Relaxed point defects in Ca3Si2O7 (P21/c)

Each is one defect in a periodic cell, named by the atoms that it adds and removes. Nearby atoms may have rearranged, and its site needn't be the most stable one. Unless it was free, the lattice is the bulk crystal's, which may come from another functional.

One O vacancy (Ca24O55Si16, charge +2), loosely relaxed in r2SCAN:
95
Lattice="5.2063 0 -9.1866 7.8582 -8.89 0.0058 -7.8582 -8.89 -0.0058" pbc="T T T"
Ca 7.469 -12.766 -9.158
Ca 7.418 -3.905 -9.092
O 5.252 -14.818 -8.535
O 5.408 -5.869 -8.488
Si 4.68 -11.486 -8.392
O 8.301 -7.975 -8.374
Si 4.635 -2.52 -8.352
O 4.557 -9.873 -8.305
O 4.494 -0.91 -8.258
O 1.13 -5.361 -8.015
O 3.286 -12.126 -7.887
O 8.98 -5.335 -7.856
Ca 10.01 -9.626 -7.768
O 3.283 -3.219 -7.831
Ca 2.307 -9.939 -7.674
Ca 5.986 -8.22 -7.656
O 8.282 -11.141 -7.552
Ca -1.968 -8.158 -7.591
O 0.427 -11.186 -7.534
O 5.851 -12.012 -7.336
Si 8.615 -6.807 -7.313
O 5.826 -3.066 -7.318
Si 1.059 -6.357 -6.79
O 1.894 -7.836 -6.678
Si -0.782 -11.245 -6.463
Si 7.068 -11.235 -6.48
O 9.908 -7.49 -6.482
O -0.392 -6.732 -6.25
O 7.423 -6.789 -6.213
Ca 1.838 -12.705 -6.119
Ca 5.795 -5.267 -6.098
Ca 1.851 -3.51 -6.141
Ca 5.661 -14.111 -6.041
O 4.487 -7.446 -5.97
O -1.209 -9.781 -5.926
O 6.619 -9.789 -5.924
O -3.255 -7.621 -5.851
O 2.253 -5.733 -5.701
O 3.349 -14.25 -5.476
Si 2.994 -7.234 -5.49
Si 3.202 -15.854 -5.404
O -0.478 -12.419 -5.399
O 7.435 -12.397 -5.42
O 2.538 -10.378 -5.263
O 2.467 -1.363 -5.255
Ca 0.278 -8.46 -4.668
Ca 8.244 -8.388 -4.69
Ca -3.018 -9.447 -4.501
Ca 4.85 -9.412 -4.493
O 2.683 -7.668 -3.984
O 2.709 -16.326 -3.922
Si 2.047 -10.819 -3.767
O 5.565 -5.389 -3.832
O -2.126 -5.346 -3.783
Si 2.051 -1.871 -3.757
O 1.891 -12.425 -3.693
O 1.987 -3.486 -3.739
O 0.651 -10.172 -3.283
O -1.466 -7.994 -3.262
O 6.391 -8 -3.316
O 8.522 -10.14 -3.24
Ca -0.423 -12.493 -3.098
Ca -0.423 -3.623 -3.139
Ca 3.405 -13.96 -3.047
O 5.702 -11.006 -2.974
Ca 3.361 -5.094 -2.952
O -2.162 -10.977 -2.852
Si 5.963 -6.546 -2.764
O 3.217 -10.282 -2.711
O -4.619 -10.215 -2.741
Si -1.854 -6.524 -2.717
O -0.602 -14.769 -1.921
Si 4.508 -10.966 -1.883
Si -3.402 -10.926 -1.811
O -0.607 -5.828 -1.827
Ca -4.818 -8.025 -1.665
O -3.086 -6.563 -1.664
O 4.767 -6.589 -1.669
Ca -0.747 -9.544 -1.531
Ca 7.123 -9.542 -1.53
Ca 3.053 -8.12 -1.463
O 1.952 -14.568 -1.33
O -3.82 -12.396 -1.29
O 4.117 -12.426 -1.32
O 1.966 -5.685 -1.33
O 0.733 -7.961 -0.88
O 0.846 -16.862 -0.813
Si 0.584 -15.247 -0.829
O 4.822 -9.786 -0.831
Si 0.602 -6.353 -0.806
O -0.067 -11.94 -0.694
O -3.175 -9.728 -0.743
O -0.136 -2.979 -0.666
Ca -2.239 -13.921 -0.074
Ca -2.202 -4.933 -0.135

One O vacancy (Ca24O55Si16), loosely relaxed in r2SCAN:
95
Lattice="5.2063 0 -9.1866 7.8582 -8.89 0.0058 -7.8582 -8.89 -0.0058" pbc="T T T"
Ca 7.474 -12.807 -9.182
Ca 7.444 -3.956 -9.08
O 5.394 -14.773 -8.509
O 5.349 -5.875 -8.543
O 0.423 -7.991 -8.37
O 8.292 -7.958 -8.365
Si 4.597 -2.53 -8.357
O 4.441 -9.759 -8.258
O 4.469 -0.923 -8.269
Si 4.868 -11.342 -8.171
O 1.146 -5.357 -7.901
O 9.082 -5.347 -7.851
O 3.22 -3.19 -7.84
Ca 2.157 -9.682 -7.716
Ca 9.961 -9.731 -7.713
O 3.562 -12.168 -7.642
O 0.461 -11.235 -7.55
O 8.164 -11.21 -7.606
Ca -1.876 -8.248 -7.647
Ca 5.969 -8.168 -7.648
Si 0.74 -6.807 -7.323
Si 8.626 -6.796 -7.301
O 5.823 -3.062 -7.344
Si 6.831 -11.199 -6.651
Si -0.762 -11.263 -6.484
O 2.019 -7.5 -6.471
O 9.847 -7.56 -6.425
O -0.452 -6.763 -6.226
O 7.407 -6.715 -6.238
Ca 1.72 -3.771 -6.189
Ca 5.589 -14.234 -6.078
Ca 1.892 -12.667 -6.121
Ca 5.651 -5.244 -6.041
O -1.167 -9.805 -5.922
O 6.635 -9.74 -5.936
O -3.288 -7.672 -5.915
O 4.586 -7.561 -5.908
O 7.048 -12.433 -5.604
O 3.287 -5.319 -5.502
Si 3.182 -15.934 -5.388
O 3.284 -14.324 -5.444
O -0.464 -12.438 -5.424
Si 3.188 -6.929 -5.424
O 2.421 -1.479 -5.291
O 2.437 -10.298 -5.246
Ca 0.393 -8.37 -4.664
Ca 8.185 -8.389 -4.694
Ca -3.001 -9.451 -4.505
Ca 4.808 -9.373 -4.526
O 2.773 -16.426 -3.893
O 2.752 -7.417 -3.928
Si 2.005 -10.797 -3.754
O -2.183 -5.393 -3.795
O 5.684 -5.328 -3.756
O 1.771 -3.556 -3.755
Si 1.975 -1.946 -3.797
O 1.912 -12.41 -3.69
O 0.606 -10.176 -3.266
O 8.474 -10.149 -3.277
O -1.454 -8.016 -3.276
O 6.397 -7.957 -3.26
Ca -0.56 -3.622 -3.26
Ca -0.435 -12.526 -3.164
Ca 3.392 -14.027 -3.053
O 5.645 -10.974 -2.99
Ca 3.36 -5.088 -3.049
O -2.166 -11.047 -2.908
O -4.663 -10.358 -2.767
O 3.177 -10.246 -2.705
Si -1.852 -6.554 -2.723
Si 5.998 -6.5 -2.691
Si -3.4 -10.994 -1.862
Si 4.462 -10.957 -1.887
O -0.58 -5.821 -1.903
O -0.584 -14.68 -1.845
O -3.043 -6.59 -1.628
O 4.807 -6.537 -1.601
Ca -0.755 -9.591 -1.492
Ca 7.083 -9.567 -1.54
Ca -4.794 -8.087 -1.475
O 4.099 -12.436 -1.352
Ca 3.082 -8.048 -1.448
O 1.993 -14.626 -1.344
O -3.782 -12.444 -1.269
O 1.988 -5.702 -1.323
O 0.71 -16.865 -0.893
O 0.728 -7.963 -0.919
Si 0.597 -6.354 -0.851
Si 0.61 -15.256 -0.824
O -3.12 -9.799 -0.821
O 4.782 -9.804 -0.811
O -0.199 -3.006 -0.673
O 0.069 -11.84 -0.511
Ca -2.192 -4.96 -0.093
Ca -2.132 -13.793 -0.029

One O vacancy (Ca24O55Si16, charge +1, atomic moments summing to 0.4 μB), relaxed in r2SCAN:
95
Lattice="5.2063 0 -9.1866 7.8582 -8.89 0.0058 -7.8582 -8.89 -0.0058" pbc="T T T"
Ca 7.468 -12.731 -9.147
Ca 7.424 -3.915 -9.104
O 5.249 -14.831 -8.495
O 5.363 -5.873 -8.521
Si 4.665 -11.48 -8.386
O 8.302 -7.978 -8.365
Si 4.614 -2.524 -8.37
O 4.55 -9.868 -8.32
O 4.457 -0.918 -8.292
O 3.268 -12.1 -7.868
O 1.157 -5.269 -7.89
O 8.993 -5.343 -7.855
O 3.247 -3.192 -7.861
Ca 9.995 -9.69 -7.726
Ca 5.991 -8.238 -7.651
Ca 2.312 -9.847 -7.636
Ca -2.035 -8.205 -7.589
O 0.432 -11.162 -7.547
O 8.286 -11.192 -7.54
Si 0.745 -6.727 -7.386
O 5.84 -12.01 -7.334
Si 8.591 -6.804 -7.301
O 5.819 -3.047 -7.342
O 1.98 -7.553 -6.613
Si 7.081 -11.272 -6.463
Si -0.784 -11.229 -6.48
O 9.85 -7.503 -6.424
O -0.5 -6.824 -6.373
O 7.373 -6.767 -6.235
Ca 1.816 -12.695 -6.122
Ca 5.656 -5.255 -6.075
Ca 1.865 -3.735 -6.129
Ca 5.636 -14.137 -6.049
O 4.526 -7.696 -5.962
O -1.209 -9.771 -5.93
O 6.651 -9.819 -5.91
O -3.312 -7.644 -5.837
O 3.301 -5.402 -5.558
O 3.315 -14.255 -5.462
Si 3.155 -7.007 -5.492
Si 3.162 -15.86 -5.37
O -0.483 -12.399 -5.414
O 7.403 -12.447 -5.408
O 2.493 -10.377 -5.266
O 2.49 -1.43 -5.253
Ca 0.365 -8.361 -4.686
Ca 8.205 -8.378 -4.691
Ca -3.009 -9.462 -4.496
Ca 4.834 -9.435 -4.517
O 2.634 -7.467 -4.021
O 2.688 -16.311 -3.874
Si 2.015 -10.81 -3.764
O -2.17 -5.358 -3.781
O 5.698 -5.352 -3.784
Si 2.027 -1.9 -3.761
O 1.867 -12.416 -3.664
O 1.907 -3.509 -3.687
O 0.634 -10.132 -3.294
O 8.505 -10.13 -3.263
O -1.455 -7.987 -3.28
O 6.394 -8.001 -3.292
Ca -0.47 -12.518 -3.124
Ca 3.376 -5.118 -3.066
Ca -0.445 -3.623 -3.131
Ca 3.379 -13.977 -3.024
O 5.685 -11.005 -2.963
O -2.177 -10.979 -2.858
O 3.203 -10.265 -2.727
O -4.649 -10.242 -2.72
Si -1.857 -6.528 -2.72
Si 6.004 -6.539 -2.734
O -0.57 -14.775 -1.875
Si 4.485 -10.959 -1.881
O -0.592 -5.821 -1.865
Si -3.413 -10.938 -1.808
O 4.785 -6.576 -1.667
Ca -4.816 -8.048 -1.582
O -3.066 -6.576 -1.636
Ca -0.754 -9.545 -1.545
Ca 7.104 -9.545 -1.542
Ca 3.063 -8.079 -1.459
O -3.808 -12.412 -1.286
O 4.093 -12.422 -1.326
O 1.984 -5.699 -1.332
O 1.984 -14.594 -1.244
O 0.733 -7.963 -0.897
O 0.815 -16.878 -0.804
Si 0.593 -15.263 -0.782
O 4.788 -9.785 -0.822
Si 0.604 -6.354 -0.828
O -0.095 -11.953 -0.688
O -3.165 -9.744 -0.739
O -0.153 -2.99 -0.682
Ca -2.25 -13.894 -0.084
Ca -2.181 -4.944 -0.1

One O vacancy (Ca24O55Si16, charge +2), relaxed in HSE06:
95
Lattice="5.2063 0 -9.1866 7.8582 -8.89 0.0058 -7.8582 -8.89 -0.0058" pbc="T T T"
Ca 7.471 -12.769 -9.165
Ca 7.426 -3.901 -9.092
O 5.242 -14.836 -8.541
O 5.405 -5.873 -8.494
Si 4.684 -11.484 -8.39
O 8.308 -7.976 -8.373
O 4.552 -9.874 -8.304
Si 4.635 -2.524 -8.348
O 4.484 -0.917 -8.26
O 1.133 -5.37 -8.027
O 3.29 -12.12 -7.889
O 8.987 -5.34 -7.854
Ca 10.004 -9.634 -7.771
O 3.286 -3.227 -7.829
Ca 2.306 -9.935 -7.673
Ca 5.982 -8.225 -7.66
Ca -2.003 -8.165 -7.589
O 0.425 -11.183 -7.529
O 8.281 -11.146 -7.548
O 5.854 -12.015 -7.338
Si 8.621 -6.81 -7.313
O 5.827 -3.069 -7.318
Si 1.062 -6.356 -6.799
O 1.894 -7.831 -6.68
Si -0.785 -11.246 -6.464
Si 7.066 -11.238 -6.482
O 9.903 -7.492 -6.475
O -0.39 -6.734 -6.27
O 7.426 -6.798 -6.222
Ca 1.841 -12.704 -6.114
Ca 5.817 -5.279 -6.099
Ca 1.848 -3.516 -6.141
Ca 5.66 -14.116 -6.035
O 4.482 -7.438 -5.971
O -1.214 -9.785 -5.927
O 6.617 -9.796 -5.923
O -3.268 -7.623 -5.847
O 2.244 -5.738 -5.703
O 3.348 -14.25 -5.474
Si 2.988 -7.232 -5.492
Si 3.194 -15.851 -5.401
O -0.481 -12.416 -5.398
O 7.432 -12.395 -5.421
O 2.545 -10.389 -5.26
O 2.472 -1.378 -5.25
Ca 0.274 -8.465 -4.674
Ca 8.237 -8.389 -4.685
Ca -3.015 -9.448 -4.501
Ca 4.859 -9.407 -4.491
O 2.682 -7.66 -3.989
O 2.701 -16.315 -3.922
Si 2.052 -10.819 -3.767
O 5.57 -5.387 -3.831
O -2.127 -5.344 -3.782
Si 2.057 -1.876 -3.755
O 1.889 -12.421 -3.689
O 1.991 -3.489 -3.739
O 0.661 -10.168 -3.282
O -1.463 -7.989 -3.268
O 6.392 -7.992 -3.316
O 8.53 -10.141 -3.244
Ca -0.427 -12.482 -3.098
Ca -0.427 -3.612 -3.145
Ca 3.398 -13.956 -3.044
O 5.706 -11 -2.968
Ca 3.361 -5.088 -2.935
O -2.162 -10.972 -2.841
Si 5.965 -6.542 -2.762
O 3.226 -10.282 -2.717
O -4.614 -10.213 -2.744
Si -1.849 -6.523 -2.722
O -0.602 -14.773 -1.916
Si 4.51 -10.962 -1.883
Si -3.405 -10.919 -1.808
O -0.609 -5.827 -1.829
Ca -4.816 -8.019 -1.682
O -3.083 -6.565 -1.674
O 4.771 -6.585 -1.67
Ca -0.74 -9.543 -1.531
Ca 7.131 -9.547 -1.531
Ca 3.058 -8.113 -1.455
O 1.95 -14.575 -1.323
O -3.822 -12.385 -1.285
O 4.114 -12.416 -1.319
O 1.964 -5.684 -1.324
O 0.735 -7.958 -0.879
O 0.854 -16.867 -0.81
Si 0.583 -15.255 -0.828
O 4.821 -9.785 -0.831
Si 0.599 -6.352 -0.808
O -0.06 -11.932 -0.688
O -3.188 -9.722 -0.741
O -0.133 -2.976 -0.658
Ca -2.241 -13.913 -0.069
Ca -2.207 -4.933 -0.138

One O vacancy (Ca24O55Si16, charge +1, atomic moments summing to 0.4 μB), relaxed in HSE06:
95
Lattice="5.2063 0 -9.1866 7.8582 -8.89 0.0058 -7.8582 -8.89 -0.0058" pbc="T T T"
Ca 7.47 -12.732 -9.151
Ca 7.432 -3.913 -9.105
O 5.233 -14.846 -8.502
O 5.354 -5.877 -8.526
Si 4.671 -11.482 -8.386
O 8.305 -7.978 -8.362
Si 4.619 -2.522 -8.369
O 4.547 -9.873 -8.322
O 4.454 -0.918 -8.294
O 3.275 -12.101 -7.872
O 1.159 -5.275 -7.892
O 8.999 -5.35 -7.851
O 3.253 -3.193 -7.867
Ca 9.99 -9.701 -7.734
Ca 2.315 -9.858 -7.639
Ca -2.055 -8.203 -7.587
Ca 5.983 -8.238 -7.65
O 0.433 -11.159 -7.541
O 8.282 -11.195 -7.537
Si 0.747 -6.728 -7.389
O 5.842 -12.013 -7.334
Si 8.591 -6.806 -7.299
O 5.824 -3.044 -7.343
O 1.971 -7.553 -6.613
Si 7.079 -11.277 -6.463
Si -0.784 -11.228 -6.481
O 9.843 -7.502 -6.417
O -0.5 -6.828 -6.387
O 7.37 -6.771 -6.242
Ca 1.819 -12.697 -6.122
Ca 5.658 -5.263 -6.071
Ca 1.872 -3.734 -6.132
Ca 5.636 -14.143 -6.047
O 4.514 -7.701 -5.958
O -1.211 -9.773 -5.93
O 6.65 -9.827 -5.908
O -3.323 -7.646 -5.834
O 3.3 -5.406 -5.56
O 3.317 -14.256 -5.46
Si 3.147 -7.008 -5.493
Si 3.155 -15.858 -5.367
O -0.485 -12.397 -5.416
O 7.401 -12.449 -5.409
O 2.498 -10.387 -5.266
O 2.497 -1.439 -5.249
Ca 0.359 -8.365 -4.681
Ca 8.2 -8.378 -4.686
Ca -3.003 -9.461 -4.497
Ca 4.843 -9.437 -4.52
O 2.617 -7.458 -4.028
O 2.683 -16.297 -3.875
Si 2.022 -10.811 -3.767
O -2.169 -5.358 -3.781
O 5.7 -5.351 -3.779
Si 2.035 -1.901 -3.761
O 1.868 -12.415 -3.666
O 1.909 -3.507 -3.69
O 0.647 -10.13 -3.295
O 8.517 -10.126 -3.264
O -1.453 -7.981 -3.282
O 6.397 -7.995 -3.291
Ca -0.469 -12.508 -3.129
Ca 3.367 -5.119 -3.06
Ca -0.443 -3.614 -3.135
Ca 3.373 -13.974 -3.021
O 5.69 -11.004 -2.957
O -2.175 -10.972 -2.847
O 3.212 -10.264 -2.735
O -4.639 -10.239 -2.726
Si -1.856 -6.526 -2.72
Si 6.008 -6.536 -2.731
O -0.567 -14.78 -1.87
Si 4.486 -10.955 -1.884
O -0.597 -5.821 -1.864
Si -3.414 -10.932 -1.806
O 4.789 -6.573 -1.669
Ca -4.814 -8.041 -1.596
O -3.065 -6.577 -1.642
Ca -0.746 -9.544 -1.547
Ca 7.112 -9.549 -1.544
Ca 3.065 -8.068 -1.449
O -3.811 -12.401 -1.284
O 4.088 -12.414 -1.327
O 1.976 -5.696 -1.324
O 1.98 -14.598 -1.236
O 0.731 -7.959 -0.895
O 0.824 -16.882 -0.802
Si 0.593 -15.27 -0.778
O 4.785 -9.785 -0.824
Si 0.597 -6.353 -0.827
O -0.084 -11.948 -0.683
O -3.176 -9.738 -0.737
O -0.145 -2.984 -0.675
Ca -2.255 -13.892 -0.081
Ca -2.187 -4.944 -0.1

One O vacancy (Ca24O55Si16), relaxed in HSE06:
95
Lattice="5.2063 0 -9.1866 7.8582 -8.89 0.0058 -7.8582 -8.89 -0.0058" pbc="T T T"
Ca 7.486 -12.806 -9.095
Ca 7.44 -3.908 -9.106
O 5.259 -14.812 -8.521
O 5.352 -5.888 -8.519
Si 4.648 -11.45 -8.382
O 8.299 -7.976 -8.363
Si 4.622 -2.533 -8.367
O 4.527 -9.842 -8.309
O 4.471 -0.928 -8.285
O 3.257 -12.082 -7.877
O 1.144 -5.331 -7.872
O 9.006 -5.35 -7.858
O 3.248 -3.2 -7.875
Ca 2.254 -9.771 -7.66
Ca 10.003 -9.719 -7.717
Ca -1.971 -8.207 -7.605
Ca 5.979 -8.229 -7.641
O 0.422 -11.168 -7.539
O 8.276 -11.197 -7.531
Si 0.701 -6.885 -7.532
O 5.828 -11.987 -7.336
Si 8.599 -6.806 -7.302
O 5.818 -3.068 -7.334
Si 7.067 -11.261 -6.461
Si -0.793 -11.243 -6.473
O 1.975 -7.552 -6.538
O 9.855 -7.504 -6.432
O -0.474 -6.821 -6.361
O 7.387 -6.766 -6.235
Ca 1.827 -3.811 -6.153
Ca 5.693 -14.177 -6.054
Ca 1.839 -12.677 -6.133
Ca 5.651 -5.277 -6.059
O -1.224 -9.797 -5.913
O 6.649 -9.809 -5.905
O 4.54 -7.663 -5.941
O -3.308 -7.64 -5.87
O 3.329 -14.251 -5.479
Si 3.146 -6.998 -5.479
O 3.318 -5.391 -5.528
Si 3.174 -15.854 -5.387
O -0.477 -12.416 -5.418
O 7.381 -12.431 -5.404
O 2.512 -10.375 -5.265
O 2.486 -1.44 -5.249
Ca 8.227 -8.368 -4.669
Ca 0.363 -8.324 -4.727
Ca -3.023 -9.427 -4.496
Ca 4.832 -9.413 -4.514
O 2.693 -7.447 -3.978
O 2.712 -16.302 -3.896
Si 2.022 -10.8 -3.773
O -2.16 -5.347 -3.782
O 5.692 -5.348 -3.776
Si 2.025 -1.912 -3.764
O 1.872 -12.406 -3.679
O 1.894 -3.519 -3.69
O 0.643 -10.119 -3.313
O 8.5 -10.145 -3.273
O -1.447 -7.971 -3.285
O 6.403 -7.985 -3.285
Ca -0.464 -12.503 -3.134
Ca 3.364 -5.125 -3.067
Ca -0.455 -3.609 -3.132
Ca 3.367 -13.988 -3.034
O -2.185 -10.985 -2.894
O 5.675 -11.004 -2.946
O -4.657 -10.253 -2.717
O 3.203 -10.262 -2.725
Si -1.849 -6.516 -2.724
Si 6.004 -6.527 -2.726
O -0.583 -14.742 -1.875
Si 4.47 -10.963 -1.872
O -0.593 -5.815 -1.86
Si -3.409 -10.946 -1.835
O -3.059 -6.566 -1.653
O 4.794 -6.573 -1.656
Ca -0.748 -9.548 -1.561
Ca 7.106 -9.554 -1.54
Ca 3.063 -8.064 -1.455
Ca -4.78 -8.027 -1.419
O 1.964 -14.588 -1.284
O -3.803 -12.412 -1.299
O 4.072 -12.421 -1.317
O 1.976 -5.696 -1.315
O 0.771 -16.869 -0.852
O 0.728 -7.96 -0.898
Si 0.585 -15.258 -0.803
O -3.13 -9.766 -0.768
O 4.779 -9.793 -0.812
Si 0.596 -6.353 -0.823
O -0.119 -11.915 -0.685
O -0.119 -2.979 -0.672
Ca -2.237 -13.875 -0.08
Ca -2.236 -4.995 -0.056

One interstitial Ni atom (Ca24NiO56Si16, charge +2, atomic moments summing to 1.9 μB), loosely relaxed in r2SCAN:
97
Lattice="5.2063 0 -9.1866 7.8582 -8.89 0.0058 -7.8582 -8.89 -0.0058" pbc="T T T"
Ca 7.332 -12.933 -9.124
Ca 7.486 -3.886 -9.115
Ni 8.359 -9.738 -8.701
O 5.456 -14.763 -8.51
O 8.116 -7.936 -8.474
O 5.18 -5.89 -8.525
Si 4.637 -11.418 -8.375
O 0.45 -7.932 -8.388
Si 4.735 -2.637 -8.433
O 4.723 -1.017 -8.41
O 4.488 -9.816 -8.279
O 8.979 -5.381 -7.887
O 3.314 -3.148 -7.864
O 3.296 -12.122 -7.85
O 1.09 -5.288 -7.84
Ca 2.16 -9.672 -7.695
Ca -1.791 -8.254 -7.669
Ca 5.74 -8.091 -7.621
O 0.477 -11.208 -7.512
O 8.327 -11.095 -7.484
O 5.868 -11.927 -7.35
O 5.897 -3.146 -7.357
Si 0.719 -6.768 -7.308
Si 8.508 -6.804 -7.333
Ca 10.705 -9.642 -7.249
Si -0.749 -11.275 -6.458
O 9.706 -7.588 -6.475
O 1.996 -7.453 -6.468
Si 7.043 -11.199 -6.426
O 7.283 -6.762 -6.298
O -0.504 -6.769 -6.239
Ca 5.676 -14.099 -6.113
Ca 1.87 -12.676 -6.141
O -3.535 -7.972 -6.127
Ca 1.87 -3.766 -6.114
Ca 5.639 -5.191 -6.008
O -1.198 -9.824 -5.912
O 6.633 -9.738 -5.918
O 4.521 -7.621 -5.802
O 3.355 -14.38 -5.633
Si 3.129 -15.965 -5.492
O 3.329 -5.319 -5.47
O -0.451 -12.439 -5.385
O 7.411 -12.38 -5.418
Si 3.141 -6.919 -5.39
O 2.534 -10.29 -5.234
O 2.655 -1.563 -5.184
Ca 0.361 -8.345 -4.681
Ca 8.145 -8.275 -4.637
Ca 4.811 -9.432 -4.485
Ca -2.965 -9.448 -4.439
O 2.719 -16.361 -3.973
O 2.591 -7.342 -3.918
Si 2.035 -10.775 -3.762
O -2.218 -5.351 -3.844
O 1.931 -12.386 -3.712
O 5.683 -5.357 -3.745
Si 2.041 -1.926 -3.714
O 1.836 -3.524 -3.637
O 8.507 -10.099 -3.352
O 0.656 -10.115 -3.27
O -1.487 -7.968 -3.311
O 6.351 -8.003 -3.226
Ca 3.349 -14.039 -3.102
Ca -0.439 -12.528 -3.103
Ca -0.464 -3.648 -3.121
Ca 3.381 -5.03 -3.028
O -2.184 -11.029 -2.92
O 5.675 -10.969 -2.805
Si -1.893 -6.505 -2.761
O 3.202 -10.215 -2.67
Si 5.944 -6.538 -2.682
O -4.681 -10.292 -2.627
O -0.643 -5.772 -1.918
O -0.669 -14.742 -1.793
Si -3.373 -10.979 -1.82
Si 4.415 -10.986 -1.806
Ca 2.844 -7.863 -1.716
O -3.097 -6.548 -1.679
Ca -0.774 -9.552 -1.552
Ca 7.168 -9.579 -1.564
O 4.708 -6.58 -1.638
Ca -4.788 -8.083 -1.473
O 1.927 -14.602 -1.415
O -3.748 -12.448 -1.273
O 3.98 -12.433 -1.272
O 1.911 -5.673 -1.286
O 0.734 -16.872 -0.906
O 0.632 -7.91 -0.919
Si 0.585 -15.273 -0.838
O -3.05 -9.794 -0.781
Si 0.495 -6.298 -0.828
O -0.087 -11.877 -0.675
O -0.072 -3.12 -0.734
O 4.667 -9.861 -0.61
Ca -2.229 -13.889 -0.061
Ca -2.283 -4.983 -0.071

One interstitial Ni atom (Ca24NiO56Si16, charge +4, atomic moments summing to 1.8 μB), relaxed in r2SCAN:
97
Lattice="5.2063 0 -9.1866 7.8582 -8.89 0.0058 -7.8582 -8.89 -0.0058" pbc="T T T"
Ca 7.434 -3.884 -9.138
Ca 3.227 -5.716 -8.851
Ni 9.485 -12.169 -8.842
O 5.542 -14.815 -8.534
O 5.49 -5.914 -8.48
Si 4.575 -11.375 -8.357
O 8.404 -7.984 -8.42
O 0.366 -7.801 -8.441
Si 4.627 -2.6 -8.376
O 4.455 -9.773 -8.29
O 4.372 -1.014 -8.23
O 1.026 -5.06 -8.081
O 8.991 -5.319 -7.885
O 3.264 -3.462 -7.928
O 3.246 -12.063 -7.792
Ca 2.107 -9.654 -7.753
Ca -1.858 -8.299 -7.666
Ca 6.037 -8.241 -7.656
O 0.37 -11.158 -7.567
O 5.894 -11.905 -7.455
O 8.467 -11.222 -7.49
Ca 10.084 -9.526 -7.485
Si 0.742 -6.598 -7.455
Si 8.626 -6.79 -7.344
O 5.759 -3.088 -7.269
O 2.277 -7.12 -6.963
Si 7.131 -11.282 -6.512
Si -0.814 -11.232 -6.46
O 9.874 -7.459 -6.431
O 7.415 -6.809 -6.274
O -0.243 -6.574 -6.192
Ca 1.824 -12.669 -6.138
Ca 5.7 -14.153 -6.027
O 6.762 -9.806 -5.989
O -3.24 -7.604 -6.004
Ca 5.797 -5.248 -6.021
Ca 1.845 -3.799 -5.951
O -1.209 -9.771 -5.902
O 4.604 -7.638 -5.92
Si 3.224 -6.896 -5.585
O 3.345 -14.237 -5.485
O 3.462 -5.299 -5.49
Si 3.251 -15.848 -5.447
O -0.448 -12.399 -5.408
O 7.37 -12.44 -5.429
O 2.504 -10.247 -5.231
O 2.484 -1.486 -5.249
Ca 0.259 -8.276 -4.658
Ca 4.893 -9.465 -4.614
Ca 8.22 -8.323 -4.647
Ca -3.069 -9.379 -4.506
O 2.494 -7.415 -4.223
O 2.885 -16.394 -3.957
O 5.779 -5.391 -3.755
O 1.947 -12.319 -3.654
Si 2.001 -10.708 -3.749
O -2.189 -5.346 -3.723
O 1.861 -3.528 -3.651
Si 1.996 -1.915 -3.745
O 8.451 -10.152 -3.315
O 0.623 -10.074 -3.263
O 6.344 -8.082 -3.255
O -1.507 -7.959 -3.243
Ca 3.328 -14.112 -3.11
Ca -0.511 -12.512 -3.148
Ca 3.428 -5.056 -3.069
Ca -0.456 -3.701 -3.114
O -2.221 -10.999 -2.977
O 5.585 -11.101 -2.935
O -4.699 -10.273 -2.697
O 3.199 -10.129 -2.664
Si 5.952 -6.611 -2.713
Si -1.891 -6.509 -2.651
Si 4.332 -11.094 -1.969
Si -3.411 -10.966 -1.878
O -0.632 -5.822 -1.763
O -0.736 -14.868 -1.715
O 4.665 -6.629 -1.735
Ca 7.132 -9.688 -1.559
Ca -0.82 -9.528 -1.558
O 1.841 -14.765 -1.545
Ca -4.81 -8.109 -1.526
Ca 2.918 -7.985 -1.513
O -3.072 -6.577 -1.544
O 3.693 -12.502 -1.396
O 1.988 -5.712 -1.385
O -3.777 -12.435 -1.322
O 0.689 -17.025 -0.857
Si 0.548 -15.431 -0.85
O 0.706 -7.965 -0.894
O -3.102 -9.792 -0.815
Si 0.633 -6.352 -0.83
O -0.296 -11.9 -0.69
O -0.046 -2.971 -0.672
O 4.73 -10.539 -0.47
Ca -2.277 -13.82 -0.113
Ca 1.689 -13.018 -0.135
